Relaxed structures from a DFT study of an interstitial O2 molecule in amorphous In-Zn oxide (In:Zn = 2:1)

They can include metastable forms and reference structures, such as a clean host or a free molecule. Learned potentials proposed many of the starting structures, and made any amorphous part.

A periodic cell (In48O98Zn24, charge -2), relaxed in r2SCAN:
170
Lattice="13.0295 0 0 0 13.0295 0 0 0 13.0295" pbc="T T T"
In 8.943 6.319 0.103
O 0.226 2.406 0.169
O 10.936 5.371 0.252
O 0.266 11.85 0.303
O 9.329 2.781 0.399
O 0.413 6.636 0.501
O 6.798 6.288 0.566
In 2.206 2.28 0.709
Zn 1.781 5.267 0.677
O 10.113 7.978 0.781
O 9.521 12.502 0.794
O 3.267 6.599 0.862
O 4.285 1.964 0.983
O 8.074 9.727 0.965
In 12.4 0.686 1.118
Zn 2.055 11.922 1.1
In 8.147 1.216 1.206
O 5.263 10.213 1.177
In 12.16 10.368 1.199
Zn 4.824 0.071 1.282
In 1.757 8.232 1.324
In 6.416 8.351 1.277
In 7.006 4.378 1.511
In 10.694 3.781 1.617
O 10.717 12.144 1.586
In 11.693 6.816 1.72
O 6.732 12.605 1.679
O 1.477 0.655 1.901
O 2.362 3.999 1.974
O 8.904 5.12 2.134
O 12.813 8.59 2.097
O 2.211 10.265 2.23
O 6.758 2.435 2.407
O 11.444 2.005 2.454
Zn 9.226 9.028 2.468
Zn 4.732 2.845 2.641
In 3.914 6.332 2.801
O 5.382 4.755 2.863
O 11.846 5.018 2.874
O 4.088 12.492 2.932
O 7.739 7.871 3.015
In 4.273 10.38 3.008
O 4.988 8.127 3.057
O 8.791 0.614 3.282
O 2.086 7.295 3.265
O 12.276 10.785 3.303
O 10.498 7.728 3.402
Zn 2.587 0.49 3.541
In 7.563 11.819 3.478
Zn 10.67 11.795 3.658
O 3.376 2.261 3.949
Zn 2.279 3.848 3.885
In 8.976 6.29 3.908
O 9.191 10.54 3.923
Zn 1.22 10.841 3.886
In 10.426 1.744 4.235
In 12.178 8.749 4.223
O 6.139 10.454 4.22
In 7.292 1.855 4.38
O 8.877 3.138 4.582
In 6.429 8.35 4.641
O 3.546 5.424 4.706
O 1.392 12.582 4.756
In 12.102 4.783 4.91
O 11.222 0.007 5.031
O 3.526 10.672 4.985
In 5.555 4.951 5.08
O 7.145 6.269 5.092
In 1.699 6.522 5.152
O 12.668 6.843 5.197
O 6.901 12.976 5.19
O 0.883 9.453 5.283
O 5.819 2.935 5.415
O 1.185 4.406 5.378
O 11.441 2.977 5.635
O 10.17 5.645 5.564
Zn 5.22 11.766 5.567
Zn 12.998 0.521 5.65
Zn 4.132 1.939 5.679
Zn 9.271 9.813 5.887
O 11.117 9.191 6.048
In 2.971 9.183 6.223
O 4.063 0.152 6.281
O 7.759 8.605 6.282
Zn 2.477 12.154 6.337
In 9.547 3.719 6.501
O 4.934 8.347 6.588
O 1.031 1.7 6.75
In 11.262 7.094 6.939
O 2.297 7.354 6.981
Zn 10.65 12.603 6.99
O 9.36 1.062 7.119
O 7.712 4.328 7.176
O 5.42 5.479 7.187
In 12.905 10.112 7.158
O 9.183 11.258 7.232
In 1.893 3.564 7.309
In 7.538 6.404 7.293
O 12.557 12.212 7.311
In 7.595 12.838 7.258
Zn 6.394 9.485 7.379
O 2.005 10.577 7.441
O 5.882 11.362 7.435
O 3.85 2.768 7.482
O 12.657 5.45 7.685
In 5.962 3.384 7.753
O 6.33 1.335 7.954
O 9.468 6.856 7.979
In 4.091 6.762 8.063
O 12.62 8.263 8.116
Zn 4.354 0.798 8.174
O 10.128 3.692 8.45
Zn 0.965 6.684 8.483
In 0.652 0.712 8.574
O 2.612 5.254 8.604
Zn 9.992 1.735 8.819
O 2.605 12.995 8.778
In 12.093 3.858 8.881
O 11.935 1.674 9.208
O 7.075 9.618 9.19
O 1.125 3.083 9.301
Zn 2.118 10.947 9.316
In 9.078 10.779 9.386
O 7.665 12.452 9.409
O 6.986 6.542 9.507
In 5.729 11.405 9.632
O 6.17 3.228 9.847
O 4.209 7.884 9.8
O 0.3 10.469 9.824
O 10.675 12.131 9.948
In 9.314 6.935 10.015
O 10.123 9.064 9.981
O 5.037 0.368 10.141
In 6.961 1.313 10.234
In 12.267 8.657 10.226
In 2.676 4.128 10.427
O 0.956 7.283 10.358
O 3.648 10.957 10.395
O 9.047 1.858 10.504
In 6.327 8.324 10.632
O 0.903 0.288 10.785
O 11.286 6.852 10.753
In 6.693 4.874 10.923
Zn 2.601 8.063 10.872
In 3.096 0.16 10.959
O 11.644 3.843 10.99
In 12.742 2.041 11.231
In 12.411 11.79 11.216
O 8.762 5.149 11.317
O 4.485 4.923 11.37
In 9.56 0.029 11.539
Zn 9.693 3.43 11.528
O 6.019 10.551 11.527
O 3.121 2.293 11.589
O 8.243 7.833 11.648
O 8.765 11.057 11.573
In 12.568 5.654 11.801
O 1.381 4.657 11.911
O 11.489 0.574 12.174
In 9.632 9.321 12.227
O 11.687 9.923 12.218
O 7.517 0.452 12.274
Zn 4.828 2.934 12.316
O 5.265 8.159 12.417
In 4.127 10.206 12.405
Zn 4.6 6.398 12.538
O 2.376 9.069 12.505
O 6.561 3.573 12.658
O 3.54 12.31 12.901
In 7.214 11.39 13.013

A periodic cell (In48O98Zn24, charge -2), relaxed in HSE06:
170
Lattice="13.0295 0 0 0 13.0295 0 0 0 13.0295" pbc="T T T"
O 0.252 2.39 0.138
In 8.954 6.334 0.081
O 10.909 5.369 0.261
O 0.257 11.862 0.324
O 9.309 2.791 0.42
O 0.387 6.632 0.501
O 6.905 6.328 0.634
In 2.212 2.267 0.707
Zn 1.747 5.258 0.686
O 10.11 7.98 0.772
O 9.544 12.506 0.814
O 3.247 6.584 0.872
O 4.286 1.965 0.973
O 8.062 9.716 0.96
In 12.402 0.707 1.113
Zn 2.057 11.923 1.103
In 8.155 1.208 1.219
O 5.235 10.165 1.192
In 12.165 10.378 1.207
Zn 4.824 0.066 1.27
In 1.75 8.221 1.325
In 6.421 8.343 1.285
In 7.023 4.401 1.526
In 10.655 3.8 1.645
O 10.719 12.168 1.582
In 11.68 6.825 1.713
O 6.736 12.587 1.678
O 1.469 0.665 1.894
O 2.335 3.975 1.963
O 12.816 8.591 2.086
O 8.911 5.089 2.202
O 2.206 10.252 2.228
O 11.428 2.019 2.44
O 6.771 2.442 2.406
Zn 9.214 9.036 2.47
Zn 4.745 2.851 2.627
In 3.926 6.34 2.796
O 5.385 4.762 2.855
O 11.857 5.029 2.857
O 4.051 12.468 2.892
In 4.265 10.374 3.013
O 7.742 7.893 3.057
O 5 8.112 3.08
O 8.785 0.614 3.281
O 2.093 7.279 3.26
O 12.25 10.759 3.303
O 10.502 7.726 3.387
Zn 2.584 0.499 3.528
In 7.553 11.826 3.489
Zn 10.661 11.799 3.651
O 3.395 2.257 3.949
Zn 2.294 3.84 3.882
In 8.967 6.315 3.914
O 9.175 10.558 3.925
Zn 1.199 10.825 3.867
In 10.436 1.746 4.23
In 12.175 8.729 4.214
O 6.132 10.46 4.22
In 7.297 1.851 4.376
O 8.884 3.093 4.621
O 3.555 5.42 4.687
In 6.427 8.359 4.655
O 1.389 12.571 4.732
In 12.105 4.799 4.884
O 11.223 0.016 5.024
O 3.535 10.647 4.994
In 5.554 4.954 5.081
O 7.137 6.269 5.104
In 1.706 6.508 5.138
O 12.679 6.835 5.197
O 6.912 12.982 5.196
O 0.876 9.446 5.27
O 5.839 2.946 5.405
O 1.193 4.405 5.383
O 11.44 3.009 5.598
O 10.172 5.662 5.551
Zn 5.237 11.753 5.589
Zn 13.008 0.496 5.655
Zn 4.17 1.926 5.674
Zn 9.262 9.805 5.895
O 11.11 9.171 6.022
In 2.974 9.176 6.24
O 4.064 0.139 6.28
O 7.739 8.604 6.294
Zn 2.493 12.118 6.284
In 9.561 3.752 6.489
O 4.92 8.35 6.615
O 1.022 1.69 6.764
In 11.26 7.095 6.94
O 2.306 7.342 6.955
Zn 10.644 12.582 6.983
O 9.36 1.02 7.15
In 12.905 10.105 7.106
O 7.724 4.328 7.187
O 5.421 5.469 7.189
In 1.915 3.542 7.301
In 7.536 6.39 7.301
O 9.179 11.236 7.255
O 12.556 12.188 7.309
In 7.598 12.832 7.274
Zn 6.387 9.481 7.407
O 1.997 10.573 7.432
O 3.867 2.765 7.466
O 5.895 11.367 7.457
O 12.618 5.48 7.718
In 5.981 3.376 7.755
O 6.334 1.332 7.956
O 9.464 6.855 7.981
In 4.087 6.744 8.063
O 12.6 8.3 8.095
Zn 4.356 0.79 8.17
O 10.158 3.674 8.416
Zn 0.962 6.691 8.462
In 0.653 0.71 8.578
O 2.613 5.241 8.585
Zn 9.999 1.739 8.823
O 2.602 13.007 8.808
In 12.102 3.859 8.884
O 11.95 1.674 9.214
O 7.057 9.624 9.222
O 1.123 3.102 9.272
Zn 2.115 10.971 9.307
In 9.086 10.788 9.404
O 7.662 12.444 9.421
O 6.981 6.535 9.506
In 5.733 11.401 9.658
O 6.209 3.221 9.846
O 4.211 7.856 9.796
O 0.327 10.467 9.898
In 9.336 6.94 10.009
O 10.137 9.078 9.98
O 10.679 12.125 9.982
O 5.042 0.363 10.147
In 6.968 1.301 10.229
In 12.273 8.668 10.2
O 0.961 7.334 10.307
In 2.646 4.137 10.418
O 3.659 10.936 10.387
O 9.047 1.848 10.51
In 6.337 8.303 10.629
O 0.896 0.29 10.785
O 11.297 6.872 10.765
Zn 2.584 8.124 10.833
In 6.694 4.877 10.91
In 3.098 0.172 10.96
O 11.645 3.837 10.985
In 12.718 2.024 11.228
In 12.413 11.789 11.239
O 4.465 4.933 11.322
O 8.76 5.157 11.304
Zn 9.675 3.428 11.543
In 9.563 0.028 11.551
O 3.111 2.306 11.584
O 8.268 7.837 11.617
O 6.017 10.572 11.56
O 8.776 11.056 11.586
In 12.535 5.645 11.815
O 1.369 4.709 11.888
O 11.483 0.577 12.186
In 9.642 9.319 12.219
O 7.537 0.454 12.289
Zn 4.811 2.97 12.316
O 11.67 9.948 12.251
O 5.296 8.126 12.406
In 4.138 10.208 12.41
Zn 4.468 6.437 12.452
O 2.417 9.047 12.522
O 6.525 3.658 12.674
O 3.53 12.306 12.883
In 7.237 11.388 13.017
